Relaxed structures from a DFT study of IrO adsorbed on Ir(111)

They can include metastable forms and reference structures, such as a clean host or a free molecule. Learned potentials proposed many of the starting structures, and made any amorphous part.

A slab (Ir97O), relaxed in rev-vdW-DF2 with the first 64 atoms held:
98
Lattice="10.9144 0 0 -5.4572 9.4522 0 0 0 27.5" pbc="T T F"
Ir 1.364 0.788 6
Ir 4.093 0.788 6
Ir 6.822 0.788 6
Ir 9.55 0.788 6
Ir 0 3.151 6
Ir 2.729 3.151 6
Ir 5.457 3.151 6
Ir 8.186 3.151 6
Ir -1.364 5.514 6
Ir 1.364 5.514 6
Ir 4.093 5.514 6
Ir 6.822 5.514 6
Ir -2.729 7.877 6
Ir 0 7.877 6
Ir 2.729 7.877 6
Ir 5.457 7.877 6
Ir 0 0 8.228
Ir 2.729 0 8.228
Ir 5.457 0 8.228
Ir 8.186 0 8.228
Ir -1.364 2.363 8.228
Ir 1.364 2.363 8.228
Ir 4.093 2.363 8.228
Ir 6.822 2.363 8.228
Ir -2.729 4.726 8.228
Ir 0 4.726 8.228
Ir 2.729 4.726 8.228
Ir 5.457 4.726 8.228
Ir -4.093 7.089 8.228
Ir -1.364 7.089 8.228
Ir 1.364 7.089 8.228
Ir 4.093 7.089 8.228
Ir 0 1.575 10.456
Ir 2.729 1.575 10.456
Ir 5.457 1.575 10.456
Ir 8.186 1.575 10.456
Ir -1.364 3.938 10.456
Ir 1.364 3.938 10.456
Ir 4.093 3.938 10.456
Ir 6.822 3.938 10.456
Ir -2.729 6.301 10.456
Ir 0 6.301 10.456
Ir 2.729 6.301 10.456
Ir 5.457 6.301 10.456
Ir -4.093 8.665 10.456
Ir -1.364 8.665 10.456
Ir 1.364 8.665 10.456
Ir 4.093 8.665 10.456
Ir 1.364 0.788 12.684
Ir 4.093 0.788 12.684
Ir 6.822 0.788 12.684
Ir 9.55 0.788 12.684
Ir 0 3.151 12.684
Ir 2.729 3.151 12.684
Ir 5.457 3.151 12.684
Ir 8.186 3.151 12.684
Ir -1.364 5.514 12.684
Ir 1.364 5.514 12.684
Ir 4.093 5.514 12.684
Ir 6.822 5.514 12.684
Ir -2.729 7.877 12.684
Ir 0 7.877 12.684
Ir 2.729 7.877 12.684
Ir 5.457 7.877 12.684
Ir -1.36 2.359 14.894
Ir 1.365 2.363 14.899
Ir 4.095 2.371 14.894
Ir 6.825 2.362 14.903
Ir -2.722 4.722 14.895
Ir 0.005 4.724 14.894
Ir 2.74 4.742 14.923
Ir 5.46 4.741 14.915
Ir -1.362 7.087 14.903
Ir 1.386 7.084 14.916
Ir 4.097 7.087 14.897
Ir 6.81 7.079 14.916
Ir -2.734 9.446 14.894
Ir 0.008 9.447 14.897
Ir 2.743 9.436 14.915
Ir 5.449 9.434 14.923
Ir 0.016 1.581 17.084
Ir 2.74 1.569 17.082
Ir 5.462 1.568 17.083
Ir 8.194 1.583 17.082
Ir -1.349 3.929 17.086
Ir 1.367 3.921 17.084
Ir 4.107 3.892 17.08
Ir 6.843 3.916 17.085
Ir 2.651 6.249 17.145
Ir 5.564 6.239 17.143
Ir -2.699 6.294 17.085
Ir -0.003 6.29 17.082
Ir -4.046 8.676 17.081
Ir -1.356 8.664 17.083
Ir 1.334 8.682 17.079
Ir 4.099 8.758 17.145
Ir 4.116 7.076 18.957
O 4.119 7.072 20.667

A slab (Ir97O), relaxed in rev-vdW-DF2 with the first 64 atoms held:
98
Lattice="10.9144 0 0 -5.4572 9.4522 0 0 0 27.5" pbc="T T F"
Ir 1.364 0.788 6
Ir 4.093 0.788 6
Ir 6.822 0.788 6
Ir 9.55 0.788 6
Ir 0 3.151 6
Ir 2.729 3.151 6
Ir 5.457 3.151 6
Ir 8.186 3.151 6
Ir -1.364 5.514 6
Ir 1.364 5.514 6
Ir 4.093 5.514 6
Ir 6.822 5.514 6
Ir -2.729 7.877 6
Ir 0 7.877 6
Ir 2.729 7.877 6
Ir 5.457 7.877 6
Ir 0 0 8.228
Ir 2.729 0 8.228
Ir 5.457 0 8.228
Ir 8.186 0 8.228
Ir -1.364 2.363 8.228
Ir 1.364 2.363 8.228
Ir 4.093 2.363 8.228
Ir 6.822 2.363 8.228
Ir -2.729 4.726 8.228
Ir 0 4.726 8.228
Ir 2.729 4.726 8.228
Ir 5.457 4.726 8.228
Ir -4.093 7.089 8.228
Ir -1.364 7.089 8.228
Ir 1.364 7.089 8.228
Ir 4.093 7.089 8.228
Ir 0 1.575 10.456
Ir 2.729 1.575 10.456
Ir 5.457 1.575 10.456
Ir 8.186 1.575 10.456
Ir -1.364 3.938 10.456
Ir 1.364 3.938 10.456
Ir 4.093 3.938 10.456
Ir 6.822 3.938 10.456
Ir -2.729 6.301 10.456
Ir 0 6.301 10.456
Ir 2.729 6.301 10.456
Ir 5.457 6.301 10.456
Ir -4.093 8.665 10.456
Ir -1.364 8.665 10.456
Ir 1.364 8.665 10.456
Ir 4.093 8.665 10.456
Ir 1.364 0.788 12.684
Ir 4.093 0.788 12.684
Ir 6.822 0.788 12.684
Ir 9.55 0.788 12.684
Ir 0 3.151 12.684
Ir 2.729 3.151 12.684
Ir 5.457 3.151 12.684
Ir 8.186 3.151 12.684
Ir -1.364 5.514 12.684
Ir 1.364 5.514 12.684
Ir 4.093 5.514 12.684
Ir 6.822 5.514 12.684
Ir -2.729 7.877 12.684
Ir 0 7.877 12.684
Ir 2.729 7.877 12.684
Ir 5.457 7.877 12.684
Ir 0.005 0.009 14.898
Ir 2.729 0.001 14.899
Ir 8.194 0.003 14.903
Ir -1.351 2.369 14.911
Ir 1.359 2.366 14.913
Ir 4.092 2.362 14.899
Ir 6.831 2.361 14.899
Ir -2.722 4.722 14.897
Ir 0.001 4.712 14.911
Ir 2.723 4.717 14.899
Ir 5.459 4.724 14.899
Ir -4.09 7.089 14.899
Ir -1.358 7.082 14.899
Ir 1.366 7.08 14.903
Ir 4.095 7.088 14.896
Ir 0.003 9.45 14.893
Ir 2.775 1.549 17.084
Ir 5.472 1.566 17.08
Ir 8.167 1.556 17.079
Ir 4.102 3.938 17.076
Ir 6.834 3.936 17.073
Ir -2.72 6.292 17.073
Ir 0.008 6.327 17.079
Ir 2.741 6.287 17.074
Ir 5.463 6.298 17.079
Ir -4.088 8.656 17.076
Ir -1.349 8.656 17.08
Ir 1.379 8.656 17.084
Ir 4.112 8.661 17.074
Ir 0.024 1.515 17.192
Ir 1.429 3.948 17.192
Ir -1.409 3.964 17.204
Ir -0.012 3.158 19.068
O -0.008 3.155 20.778
